Relaxed structures from a DFT study of the reaction In (adatom) + Sb (top layer) → In (top layer) + Sb (adatom) (an adatom's exchange into the top layer) on clean Si(001)-2×1, with its top layer of Sb

They can include metastable forms and reference structures, such as a clean host or a free molecule. Learned potentials proposed many of the starting structures, and made any amorphous part.

A slab (H32InSb16Si96, net moment 1 μB), relaxed in r2SCAN+rVV10 with the first 64 atoms held:
145
Lattice="15.3748 0 0 0 15.3748 0 0 0 25" pbc="T T F"
H 1.922 0.789 6
H 5.766 0.789 6
H 9.609 0.789 6
H 13.453 0.789 6
H 1.922 3.055 6
H 5.766 3.055 6
H 9.609 3.055 6
H 13.453 3.055 6
H 1.922 4.633 6
H 5.766 4.633 6
H 9.609 4.633 6
H 13.453 4.633 6
H 1.922 6.899 6
H 5.766 6.899 6
H 9.609 6.899 6
H 13.453 6.899 6
H 1.922 8.476 6
H 5.766 8.476 6
H 9.609 8.476 6
H 13.453 8.476 6
H 1.922 10.742 6
H 5.766 10.742 6
H 9.609 10.742 6
H 13.453 10.742 6
H 1.922 12.32 6
H 5.766 12.32 6
H 9.609 12.32 6
H 13.453 12.32 6
H 1.922 14.586 6
H 5.766 14.586 6
H 9.609 14.586 6
H 13.453 14.586 6
Si 1.922 1.922 6.968
Si 5.766 1.922 6.968
Si 9.609 1.922 6.968
Si 13.453 1.922 6.968
Si 1.922 5.766 6.968
Si 5.766 5.766 6.968
Si 9.609 5.766 6.968
Si 13.453 5.766 6.968
Si 1.922 9.609 6.968
Si 5.766 9.609 6.968
Si 9.609 9.609 6.968
Si 13.453 9.609 6.968
Si 1.922 13.453 6.968
Si 5.766 13.453 6.968
Si 9.609 13.453 6.968
Si 13.453 13.453 6.968
Si 0 1.922 8.327
Si 3.844 1.922 8.327
Si 7.687 1.922 8.327
Si 11.531 1.922 8.327
Si 0 5.766 8.327
Si 3.844 5.766 8.327
Si 7.687 5.766 8.327
Si 11.531 5.766 8.327
Si 0 9.609 8.327
Si 3.844 9.609 8.327
Si 7.687 9.609 8.327
Si 11.531 9.609 8.327
Si 0 13.453 8.327
Si 3.844 13.453 8.327
Si 7.687 13.453 8.327
Si 11.531 13.453 8.327
Si 3.866 0.002 9.68
Si 7.665 0.002 9.68
Si 11.56 0.002 9.682
Si 15.346 0.002 9.682
Si 3.869 3.843 9.686
Si 7.662 3.843 9.686
Si 11.558 3.843 9.686
Si 15.349 3.843 9.686
Si 3.869 7.688 9.686
Si 7.662 7.688 9.686
Si 11.557 7.688 9.686
Si 15.348 7.688 9.686
Si 3.866 11.529 9.68
Si 7.664 11.529 9.68
Si 11.56 11.529 9.682
Si 15.346 11.529 9.682
Si 1.919 -0.001 10.973
Si 9.612 -0.001 10.972
Si 1.922 3.838 10.981
Si 9.609 3.838 10.98
Si 1.922 7.693 10.98
Si 9.609 7.693 10.981
Si 1.919 11.532 10.973
Si 9.612 11.532 10.972
Si 5.765 0.007 11.095
Si 13.453 0.003 11.11
Si 5.766 3.846 11.113
Si 13.453 3.844 11.113
Si 5.765 7.685 11.113
Si 13.452 7.687 11.113
Si 5.766 11.524 11.095
Si 13.453 11.528 11.11
Si 1.92 1.912 12.308
Si 9.611 1.913 12.308
Si 1.921 5.766 12.295
Si 9.61 5.765 12.295
Si 1.92 9.618 12.308
Si 9.611 9.619 12.308
Si 1.91 13.453 12.292
Si 9.621 13.453 12.292
Si 5.765 1.923 12.506
Si 13.453 1.924 12.512
Si 5.765 5.765 12.517
Si 13.453 5.766 12.513
Si 5.766 9.608 12.506
Si 13.453 9.607 12.512
Si 5.765 13.453 12.467
Si 13.453 13.453 12.497
Si 0.107 5.765 13.748
Si 3.735 5.765 13.749
Si 7.796 5.766 13.749
Si 11.424 5.765 13.748
Si 0.093 13.453 13.749
Si 3.755 13.452 13.713
Si 7.776 13.454 13.712
Si 11.439 13.452 13.749
Si 0.099 1.91 13.758
Si 3.747 1.926 13.753
Si 7.784 1.928 13.751
Si 11.431 1.91 13.758
Si 0.1 9.621 13.758
Si 3.747 9.604 13.751
Si 7.784 9.604 13.753
Si 11.431 9.621 13.758
Sb 0.444 3.841 15.431
Sb 3.394 3.844 15.437
Sb 8.136 3.845 15.436
Sb 11.087 3.842 15.431
Sb 0.444 7.689 15.431
Sb 3.395 7.686 15.436
Sb 8.137 7.687 15.437
Sb 11.087 7.69 15.431
Sb 0.396 11.544 15.445
Sb 11.135 11.543 15.445
Sb 3.428 11.556 15.404
Sb 8.1 11.559 15.405
Sb 3.43 15.347 15.405
Sb 8.104 15.349 15.403
Sb 0.395 15.363 15.445
Sb 11.135 15.362 15.445
In 5.774 13.451 16.981

A slab (H32InSb16Si96, net moment 1 μB), relaxed in r2SCAN+rVV10 with the first 64 atoms held:
145
Lattice="15.3748 0 0 0 15.3748 0 0 0 25" pbc="T T F"
H 1.922 0.789 6
H 5.766 0.789 6
H 9.609 0.789 6
H 13.453 0.789 6
H 1.922 3.055 6
H 5.766 3.055 6
H 9.609 3.055 6
H 13.453 3.055 6
H 1.922 4.633 6
H 5.766 4.633 6
H 9.609 4.633 6
H 13.453 4.633 6
H 1.922 6.899 6
H 5.766 6.899 6
H 9.609 6.899 6
H 13.453 6.899 6
H 1.922 8.476 6
H 5.766 8.476 6
H 9.609 8.476 6
H 13.453 8.476 6
H 1.922 10.742 6
H 5.766 10.742 6
H 9.609 10.742 6
H 13.453 10.742 6
H 1.922 12.32 6
H 5.766 12.32 6
H 9.609 12.32 6
H 13.453 12.32 6
H 1.922 14.586 6
H 5.766 14.586 6
H 9.609 14.586 6
H 13.453 14.586 6
Si 1.922 1.922 6.968
Si 5.766 1.922 6.968
Si 9.609 1.922 6.968
Si 13.453 1.922 6.968
Si 1.922 5.766 6.968
Si 5.766 5.766 6.968
Si 9.609 5.766 6.968
Si 13.453 5.766 6.968
Si 1.922 9.609 6.968
Si 5.766 9.609 6.968
Si 9.609 9.609 6.968
Si 13.453 9.609 6.968
Si 1.922 13.453 6.968
Si 5.766 13.453 6.968
Si 9.609 13.453 6.968
Si 13.453 13.453 6.968
Si 0 1.922 8.327
Si 3.844 1.922 8.327
Si 7.687 1.922 8.327
Si 11.531 1.922 8.327
Si 0 5.766 8.327
Si 3.844 5.766 8.327
Si 7.687 5.766 8.327
Si 11.531 5.766 8.327
Si 0 9.609 8.327
Si 3.844 9.609 8.327
Si 7.687 9.609 8.327
Si 11.531 9.609 8.327
Si 0 13.453 8.327
Si 3.844 13.453 8.327
Si 7.687 13.453 8.327
Si 11.531 13.453 8.327
Si 3.871 -0.001 9.68
Si 7.66 0.001 9.686
Si 11.56 0 9.685
Si 3.871 3.843 9.682
Si 7.66 3.843 9.685
Si 11.558 3.843 9.686
Si 15.346 3.843 9.682
Si 3.872 7.688 9.682
Si 7.661 7.688 9.686
Si 11.558 7.688 9.686
Si 15.347 7.688 9.683
Si 3.87 11.533 9.681
Si 7.659 11.531 9.685
Si 11.558 11.53 9.686
Si 15.347 11.532 9.68
Si 15.348 15.373 9.681
Si 1.923 -0.001 10.966
Si 9.611 0.003 10.975
Si 1.921 3.843 10.967
Si 9.609 3.842 10.978
Si 1.923 7.688 10.967
Si 9.61 7.689 10.978
Si 1.921 11.532 10.966
Si 9.608 11.528 10.975
Si 5.763 -0.002 11.111
Si 5.763 3.842 11.111
Si 13.455 3.841 11.111
Si 5.764 7.69 11.111
Si 13.455 7.689 11.111
Si 5.762 11.534 11.111
Si 13.456 11.533 11.111
Si 13.457 15.372 11.111
Si 1.921 1.921 12.285
Si 9.611 1.923 12.307
Si 1.922 5.765 12.285
Si 9.609 5.765 12.301
Si 1.923 9.61 12.285
Si 9.608 9.608 12.307
Si 1.922 13.453 12.287
Si 9.609 13.453 12.294
Si 5.761 1.918 12.505
Si 13.46 1.918 12.506
Si 5.761 5.765 12.501
Si 13.458 5.766 12.501
Si 5.759 9.613 12.505
Si 13.459 9.614 12.505
Si 5.765 13.453 12.512
Si 13.454 13.453 12.512
Si 0.111 1.92 13.74
Si 3.733 1.92 13.739
Si 0.11 5.766 13.738
Si 3.734 5.764 13.738
Si 7.782 5.764 13.745
Si 11.436 5.766 13.745
Si 0.111 9.612 13.739
Si 3.733 9.612 13.74
Si 0.11 13.452 13.741
Si 3.734 13.453 13.741
Si 7.794 13.455 13.748
Si 11.424 13.451 13.747
Si 7.781 1.909 13.752
Si 11.438 1.906 13.75
Si 7.78 9.628 13.751
Si 11.438 9.625 13.751
Sb 0.449 -0.001 15.427
Sb 3.401 0 15.426
Sb 0.443 3.844 15.424
Sb 3.396 3.843 15.424
Sb 11.066 3.85 15.432
Sb 8.165 3.854 15.437
Sb 0.45 7.687 15.424
Sb 3.402 7.687 15.423
Sb 8.156 7.682 15.428
Sb 11.057 7.679 15.433
Sb 0.445 11.53 15.428
Sb 3.397 11.532 15.427
Sb 8.135 11.537 15.442
Sb 11.079 11.535 15.444
Sb 8.139 15.372 15.442
Sb 11.085 15.37 15.44
In 9.599 5.783 17.771

A slab (H32InSb16Si96, net moment 1 μB), relaxed in r2SCAN+rVV10 with the first 64 atoms held:
145
Lattice="15.3748 0 0 0 15.3748 0 0 0 25" pbc="T T F"
H 1.922 0.789 6
H 5.766 0.789 6
H 9.609 0.789 6
H 13.453 0.789 6
H 1.922 3.055 6
H 5.766 3.055 6
H 9.609 3.055 6
H 13.453 3.055 6
H 1.922 4.633 6
H 5.766 4.633 6
H 9.609 4.633 6
H 13.453 4.633 6
H 1.922 6.899 6
H 5.766 6.899 6
H 9.609 6.899 6
H 13.453 6.899 6
H 1.922 8.476 6
H 5.766 8.476 6
H 9.609 8.476 6
H 13.453 8.476 6
H 1.922 10.742 6
H 5.766 10.742 6
H 9.609 10.742 6
H 13.453 10.742 6
H 1.922 12.32 6
H 5.766 12.32 6
H 9.609 12.32 6
H 13.453 12.32 6
H 1.922 14.586 6
H 5.766 14.586 6
H 9.609 14.586 6
H 13.453 14.586 6
Si 1.922 1.922 6.968
Si 5.766 1.922 6.968
Si 9.609 1.922 6.968
Si 13.453 1.922 6.968
Si 1.922 5.766 6.968
Si 5.766 5.766 6.968
Si 9.609 5.766 6.968
Si 13.453 5.766 6.968
Si 1.922 9.609 6.968
Si 5.766 9.609 6.968
Si 9.609 9.609 6.968
Si 13.453 9.609 6.968
Si 1.922 13.453 6.968
Si 5.766 13.453 6.968
Si 9.609 13.453 6.968
Si 13.453 13.453 6.968
Si 0 1.922 8.327
Si 3.844 1.922 8.327
Si 7.687 1.922 8.327
Si 11.531 1.922 8.327
Si 0 5.766 8.327
Si 3.844 5.766 8.327
Si 7.687 5.766 8.327
Si 11.531 5.766 8.327
Si 0 9.609 8.327
Si 3.844 9.609 8.327
Si 7.687 9.609 8.327
Si 11.531 9.609 8.327
Si 0 13.453 8.327
Si 3.844 13.453 8.327
Si 7.687 13.453 8.327
Si 11.531 13.453 8.327
Si 3.871 0.001 9.682
Si 7.66 0.001 9.684
Si 11.559 0 9.685
Si 15.348 0.001 9.682
Si 3.871 3.845 9.681
Si 7.66 3.843 9.686
Si 11.558 3.843 9.686
Si 15.347 3.844 9.681
Si 3.871 7.686 9.681
Si 7.659 7.687 9.685
Si 11.56 7.687 9.685
Si 15.348 7.686 9.681
Si 3.872 11.53 9.683
Si 7.661 11.531 9.687
Si 11.557 11.531 9.687
Si 15.346 11.53 9.683
Si 1.922 0.001 10.968
Si 9.609 0.004 10.973
Si 1.922 3.844 10.967
Si 9.609 3.836 10.976
Si 1.922 7.686 10.968
Si 9.609 7.683 10.972
Si 1.922 11.531 10.969
Si 9.61 11.531 10.982
Si 5.762 0.004 11.11
Si 13.457 0.004 11.11
Si 5.762 3.845 11.112
Si 13.455 3.843 11.113
Si 5.763 7.684 11.113
Si 13.457 7.682 11.112
Si 5.765 11.531 11.113
Si 13.453 11.531 11.113
Si 1.922 1.923 12.288
Si 9.609 1.917 12.311
Si 1.922 5.765 12.289
Si 9.609 5.761 12.297
Si 1.922 9.608 12.288
Si 9.609 9.604 12.303
Si 1.923 13.454 12.288
Si 9.61 13.459 12.3
Si 5.762 1.925 12.508
Si 13.455 1.924 12.509
Si 5.765 5.763 12.513
Si 13.453 5.763 12.514
Si 5.758 9.605 12.507
Si 13.463 9.605 12.505
Si 5.761 13.457 12.503
Si 13.459 13.458 12.503
Si 0.109 1.922 13.739
Si 3.734 1.922 13.74
Si 0.109 5.764 13.743
Si 3.734 5.765 13.743
Si 7.793 5.756 13.749
Si 11.424 5.755 13.749
Si 0.112 9.608 13.743
Si 3.732 9.608 13.743
Si 7.783 9.574 13.747
Si 11.438 9.57 13.745
Si 0.11 13.455 13.74
Si 3.735 13.454 13.74
Si 7.784 13.467 13.745
Si 11.436 13.467 13.744
Si 7.781 1.915 13.754
Si 11.436 1.913 13.756
Sb 0.45 0.001 15.423
Sb 3.399 0 15.424
Sb 0.446 3.842 15.425
Sb 3.397 3.842 15.425
Sb 8.135 3.834 15.435
Sb 11.082 3.833 15.436
Sb 0.448 7.686 15.426
Sb 3.399 7.687 15.426
Sb 8.136 7.671 15.445
Sb 11.082 7.67 15.443
Sb 0.447 11.533 15.423
Sb 3.397 11.532 15.424
Sb 8.159 11.531 15.405
Sb 11.069 11.526 15.4
Sb 8.154 15.358 15.461
Sb 11.049 15.352 15.462
In 9.625 13.175 17.794

A slab (H32InSb16Si96, net moment 1 μB), relaxed in r2SCAN+rVV10 with the first 64 atoms held:
145
Lattice="15.3748 0 0 0 15.3748 0 0 0 25" pbc="T T F"
H 1.922 0.789 6
H 5.766 0.789 6
H 9.609 0.789 6
H 13.453 0.789 6
H 1.922 3.055 6
H 5.766 3.055 6
H 9.609 3.055 6
H 13.453 3.055 6
H 1.922 4.633 6
H 5.766 4.633 6
H 9.609 4.633 6
H 13.453 4.633 6
H 1.922 6.899 6
H 5.766 6.899 6
H 9.609 6.899 6
H 13.453 6.899 6
H 1.922 8.476 6
H 5.766 8.476 6
H 9.609 8.476 6
H 13.453 8.476 6
H 1.922 10.742 6
H 5.766 10.742 6
H 9.609 10.742 6
H 13.453 10.742 6
H 1.922 12.32 6
H 5.766 12.32 6
H 9.609 12.32 6
H 13.453 12.32 6
H 1.922 14.586 6
H 5.766 14.586 6
H 9.609 14.586 6
H 13.453 14.586 6
Si 1.922 1.922 6.968
Si 5.766 1.922 6.968
Si 9.609 1.922 6.968
Si 13.453 1.922 6.968
Si 1.922 5.766 6.968
Si 5.766 5.766 6.968
Si 9.609 5.766 6.968
Si 13.453 5.766 6.968
Si 1.922 9.609 6.968
Si 5.766 9.609 6.968
Si 9.609 9.609 6.968
Si 13.453 9.609 6.968
Si 1.922 13.453 6.968
Si 5.766 13.453 6.968
Si 9.609 13.453 6.968
Si 13.453 13.453 6.968
Si 0 1.922 8.327
Si 3.844 1.922 8.327
Si 7.687 1.922 8.327
Si 11.531 1.922 8.327
Si 0 5.766 8.327
Si 3.844 5.766 8.327
Si 7.687 5.766 8.327
Si 11.531 5.766 8.327
Si 0 9.609 8.327
Si 3.844 9.609 8.327
Si 7.687 9.609 8.327
Si 11.531 9.609 8.327
Si 0 13.453 8.327
Si 3.844 13.453 8.327
Si 7.687 13.453 8.327
Si 11.531 13.453 8.327
Si 3.872 0 9.684
Si 7.658 0 9.684
Si 11.56 0 9.684
Si 15.346 0 9.685
Si 3.866 3.841 9.678
Si 7.668 3.846 9.689
Si 11.55 3.846 9.689
Si 15.352 3.84 9.677
Si 3.87 7.687 9.682
Si 7.658 7.687 9.686
Si 11.56 7.687 9.686
Si 15.348 7.687 9.682
Si 3.864 11.535 9.675
Si 7.669 11.528 9.689
Si 11.549 11.528 9.689
Si 15.354 11.535 9.675
Si 1.922 0.001 10.97
Si 9.609 0.003 10.97
Si 1.922 3.847 10.972
Si 9.609 3.87 11.003
Si 1.922 7.687 10.971
Si 9.609 7.687 10.976
Si 1.922 11.529 10.972
Si 9.609 11.496 11.007
Si 5.766 0.003 11.117
Si 13.452 0.002 11.117
Si 5.76 3.833 11.095
Si 13.459 3.833 11.094
Si 5.763 7.686 11.112
Si 13.456 7.686 11.112
Si 5.758 11.544 11.089
Si 13.46 11.544 11.089
Si 1.922 1.923 12.29
Si 9.609 1.927 12.296
Si 1.922 5.768 12.297
Si 9.609 5.802 12.343
Si 1.922 9.607 12.295
Si 9.609 13.447 12.29
Si 1.922 13.453 12.289
Si 9.609 9.566 12.356
Si 5.764 1.925 12.513
Si 13.455 1.925 12.512
Si 5.756 5.742 12.488
Si 13.462 5.742 12.488
Si 5.748 9.634 12.476
Si 13.471 9.634 12.476
Si 5.759 13.451 12.509
Si 13.459 13.451 12.509
Si 0.11 1.925 13.744
Si 3.734 1.925 13.744
Si 7.794 1.931 13.748
Si 11.424 1.931 13.748
Si 0.1 5.767 13.74
Si 3.744 5.766 13.739
Si 0.101 9.609 13.738
Si 3.743 9.608 13.738
Si 0.111 13.452 13.745
Si 3.732 13.452 13.745
Si 7.793 13.468 13.739
Si 11.424 13.467 13.74
Si 7.75 5.769 13.761
Si 11.468 5.769 13.76
Si 7.733 9.584 13.755
Si 11.486 9.583 13.756
Sb 0.446 0.001 15.426
Sb 3.397 0.001 15.426
Sb 8.133 0.005 15.433
Sb 11.085 0.005 15.433
Sb 0.446 3.848 15.426
Sb 3.398 3.848 15.426
Sb 8.137 3.851 15.439
Sb 11.082 3.851 15.438
Sb 0.406 7.688 15.421
Sb 3.438 7.688 15.421
Sb 7.56 7.68 15.435
Sb 11.659 7.68 15.435
Sb 0.446 11.527 15.425
Sb 3.398 11.527 15.425
Sb 8.133 11.524 15.413
Sb 11.084 11.524 15.414
In 9.609 8.991 17.397

A slab (H32InSb16Si96, net moment 1 μB), relaxed in r2SCAN+rVV10 with the first 64 atoms held:
145
Lattice="15.3748 0 0 0 15.3748 0 0 0 25" pbc="T T F"
H 1.922 0.789 6
H 5.766 0.789 6
H 9.609 0.789 6
H 13.453 0.789 6
H 1.922 3.055 6
H 5.766 3.055 6
H 9.609 3.055 6
H 13.453 3.055 6
H 1.922 4.633 6
H 5.766 4.633 6
H 9.609 4.633 6
H 13.453 4.633 6
H 1.922 6.899 6
H 5.766 6.899 6
H 9.609 6.899 6
H 13.453 6.899 6
H 1.922 8.476 6
H 5.766 8.476 6
H 9.609 8.476 6
H 13.453 8.476 6
H 1.922 10.742 6
H 5.766 10.742 6
H 9.609 10.742 6
H 13.453 10.742 6
H 1.922 12.32 6
H 5.766 12.32 6
H 9.609 12.32 6
H 13.453 12.32 6
H 1.922 14.586 6
H 5.766 14.586 6
H 9.609 14.586 6
H 13.453 14.586 6
Si 1.922 1.922 6.968
Si 5.766 1.922 6.968
Si 9.609 1.922 6.968
Si 13.453 1.922 6.968
Si 1.922 5.766 6.968
Si 5.766 5.766 6.968
Si 9.609 5.766 6.968
Si 13.453 5.766 6.968
Si 1.922 9.609 6.968
Si 5.766 9.609 6.968
Si 9.609 9.609 6.968
Si 13.453 9.609 6.968
Si 1.922 13.453 6.968
Si 5.766 13.453 6.968
Si 9.609 13.453 6.968
Si 13.453 13.453 6.968
Si 0 1.922 8.327
Si 3.844 1.922 8.327
Si 7.687 1.922 8.327
Si 11.531 1.922 8.327
Si 0 5.766 8.327
Si 3.844 5.766 8.327
Si 7.687 5.766 8.327
Si 11.531 5.766 8.327
Si 0 9.609 8.327
Si 3.844 9.609 8.327
Si 7.687 9.609 8.327
Si 11.531 9.609 8.327
Si 0 13.453 8.327
Si 3.844 13.453 8.327
Si 7.687 13.453 8.327
Si 11.531 13.453 8.327
Si 3.868 -0.001 9.685
Si 7.664 -0.001 9.684
Si 11.555 0.003 9.678
Si 15.352 0.003 9.678
Si 3.871 3.844 9.684
Si 7.66 3.844 9.684
Si 11.56 3.843 9.685
Si 15.346 3.843 9.685
Si 3.867 7.689 9.688
Si 7.663 7.689 9.688
Si 11.551 7.685 9.681
Si 15.354 7.686 9.681
Si 3.87 11.531 9.685
Si 7.661 11.531 9.685
Si 11.56 11.53 9.683
Si 15.346 11.53 9.683
Si 1.922 3.845 10.974
Si 9.61 3.844 10.973
Si 1.921 7.701 10.986
Si 9.61 7.7 10.986
Si 1.92 11.527 10.974
Si 9.611 11.526 10.973
Si 1.919 15.365 10.979
Si 9.612 15.365 10.978
Si 5.766 0.001 11.105
Si 13.453 0.013 11.089
Si 5.766 3.848 11.114
Si 13.453 3.843 11.118
Si 5.765 7.689 11.113
Si 13.452 7.673 11.088
Si 5.766 11.529 11.112
Si 13.453 11.528 11.111
Si 1.921 1.918 12.293
Si 9.61 1.918 12.293
Si 1.921 5.769 12.294
Si 9.61 5.768 12.294
Si 1.918 9.623 12.323
Si 9.614 9.623 12.322
Si 1.905 13.44 12.304
Si 9.627 13.44 12.302
Si 5.766 1.921 12.507
Si 13.453 1.918 12.51
Si 5.765 5.769 12.516
Si 13.453 5.768 12.51
Si 5.765 9.606 12.512
Si 13.453 9.581 12.479
Si 5.765 13.457 12.501
Si 13.453 13.478 12.475
Si 0.108 1.917 13.747
Si 3.74 1.932 13.743
Si 7.792 1.932 13.742
Si 11.423 1.917 13.748
Si 0.107 5.77 13.746
Si 3.734 5.771 13.748
Si 7.797 5.77 13.747
Si 11.424 5.77 13.745
Si 0.071 9.616 13.748
Si 11.46 9.616 13.747
Si 0.071 13.436 13.743
Si 3.737 13.435 13.74
Si 7.795 13.435 13.738
Si 11.46 13.437 13.742
Si 3.75 9.613 13.765
Si 7.782 9.611 13.764
Sb 0.443 3.844 15.427
Sb 3.394 3.847 15.431
Sb 8.136 3.847 15.431
Sb 11.088 3.844 15.427
Sb 0.439 7.695 15.429
Sb 3.39 7.688 15.438
Sb 8.141 7.687 15.438
Sb 11.092 7.694 15.428
Sb 0.159 11.529 15.445
Sb 3.371 11.537 15.425
Sb 8.163 11.536 15.422
Sb 11.368 11.529 15.445
Sb 0.434 15.358 15.426
Sb 3.386 15.369 15.41
Sb 8.147 15.369 15.409
Sb 11.095 15.358 15.426
In 5.776 13.067 16.876

A slab (H32InSb16Si96, net moment 1 μB), relaxed in r2SCAN+rVV10 with the first 64 atoms held:
145
Lattice="15.3748 0 0 0 15.3748 0 0 0 25" pbc="T T F"
H 1.922 0.789 6
H 5.766 0.789 6
H 9.609 0.789 6
H 13.453 0.789 6
H 1.922 3.055 6
H 5.766 3.055 6
H 9.609 3.055 6
H 13.453 3.055 6
H 1.922 4.633 6
H 5.766 4.633 6
H 9.609 4.633 6
H 13.453 4.633 6
H 1.922 6.899 6
H 5.766 6.899 6
H 9.609 6.899 6
H 13.453 6.899 6
H 1.922 8.476 6
H 5.766 8.476 6
H 9.609 8.476 6
H 13.453 8.476 6
H 1.922 10.742 6
H 5.766 10.742 6
H 9.609 10.742 6
H 13.453 10.742 6
H 1.922 12.32 6
H 5.766 12.32 6
H 9.609 12.32 6
H 13.453 12.32 6
H 1.922 14.586 6
H 5.766 14.586 6
H 9.609 14.586 6
H 13.453 14.586 6
Si 1.922 1.922 6.968
Si 5.766 1.922 6.968
Si 9.609 1.922 6.968
Si 13.453 1.922 6.968
Si 1.922 5.766 6.968
Si 5.766 5.766 6.968
Si 9.609 5.766 6.968
Si 13.453 5.766 6.968
Si 1.922 9.609 6.968
Si 5.766 9.609 6.968
Si 9.609 9.609 6.968
Si 13.453 9.609 6.968
Si 1.922 13.453 6.968
Si 5.766 13.453 6.968
Si 9.609 13.453 6.968
Si 13.453 13.453 6.968
Si 0 1.922 8.327
Si 3.844 1.922 8.327
Si 7.687 1.922 8.327
Si 11.531 1.922 8.327
Si 0 5.766 8.327
Si 3.844 5.766 8.327
Si 7.687 5.766 8.327
Si 11.531 5.766 8.327
Si 0 9.609 8.327
Si 3.844 9.609 8.327
Si 7.687 9.609 8.327
Si 11.531 9.609 8.327
Si 0 13.453 8.327
Si 3.844 13.453 8.327
Si 7.687 13.453 8.327
Si 11.531 13.453 8.327
Si 3.868 0.004 9.677
Si 11.559 -0.001 9.683
Si 15.355 0.004 9.675
Si 3.871 3.844 9.683
Si 7.66 3.844 9.685
Si 11.56 3.844 9.684
Si 15.344 3.844 9.686
Si 3.868 7.684 9.677
Si 7.669 7.69 9.69
Si 11.559 7.688 9.682
Si 15.355 7.683 9.675
Si 3.872 11.531 9.686
Si 7.658 11.531 9.688
Si 11.548 11.531 9.695
Si 15.341 11.531 9.684
Si 7.669 15.372 9.69
Si 1.922 0.001 10.968
Si 1.921 3.844 10.969
Si 9.613 3.843 10.971
Si 1.922 7.686 10.968
Si 9.621 7.704 10.99
Si 1.917 11.531 10.968
Si 9.595 11.531 10.996
Si 9.622 15.358 10.99
Si 5.759 0.012 11.098
Si 13.464 0.016 11.092
Si 5.763 3.844 11.113
Si 13.45 3.843 11.12
Si 5.758 7.676 11.098
Si 13.463 7.671 11.092
Si 5.767 11.531 11.118
Si 13.448 11.531 11.118
Si 1.922 1.922 12.29
Si 9.613 1.919 12.294
Si 1.922 5.765 12.29
Si 9.613 5.768 12.294
Si 1.914 9.609 12.288
Si 9.592 9.623 12.345
Si 9.593 13.439 12.345
Si 1.915 13.454 12.288
Si 5.765 1.924 12.511
Si 13.452 1.919 12.515
Si 5.765 5.763 12.511
Si 13.452 5.768 12.515
Si 5.746 9.586 12.49
Si 13.46 9.579 12.485
Si 5.747 13.476 12.489
Si 13.461 13.484 12.485
Si 0.109 1.922 13.743
Si 3.735 1.922 13.744
Si 7.796 1.937 13.742
Si 7.796 5.75 13.742
Si 0.109 5.766 13.743
Si 3.734 5.765 13.744
Si 0.101 9.605 13.74
Si 3.73 9.604 13.732
Si 0.101 13.458 13.74
Si 3.73 13.458 13.732
Si 11.422 1.912 13.755
Si 11.422 5.775 13.754
Si 7.73 9.515 13.76
Si 11.46 9.591 13.755
Si 7.731 13.547 13.759
Si 11.461 13.471 13.755
In 8.243 11.531 15.207
Sb 0.444 0 15.427
Sb 0.445 3.844 15.427
Sb 3.396 3.844 15.428
Sb 8.138 3.843 15.426
Sb 11.089 3.844 15.432
Sb 0.444 7.687 15.427
Sb 3.394 7.69 15.424
Sb 0.448 11.531 15.425
Sb 3.421 11.531 15.406
Sb 11.965 11.531 15.379
Sb 3.395 15.372 15.424
Sb 8.115 0.053 15.453
Sb 8.115 7.633 15.453
Sb 11.064 7.691 15.457
Sb 11.064 15.371 15.458
Sb 9.908 11.546 17.368
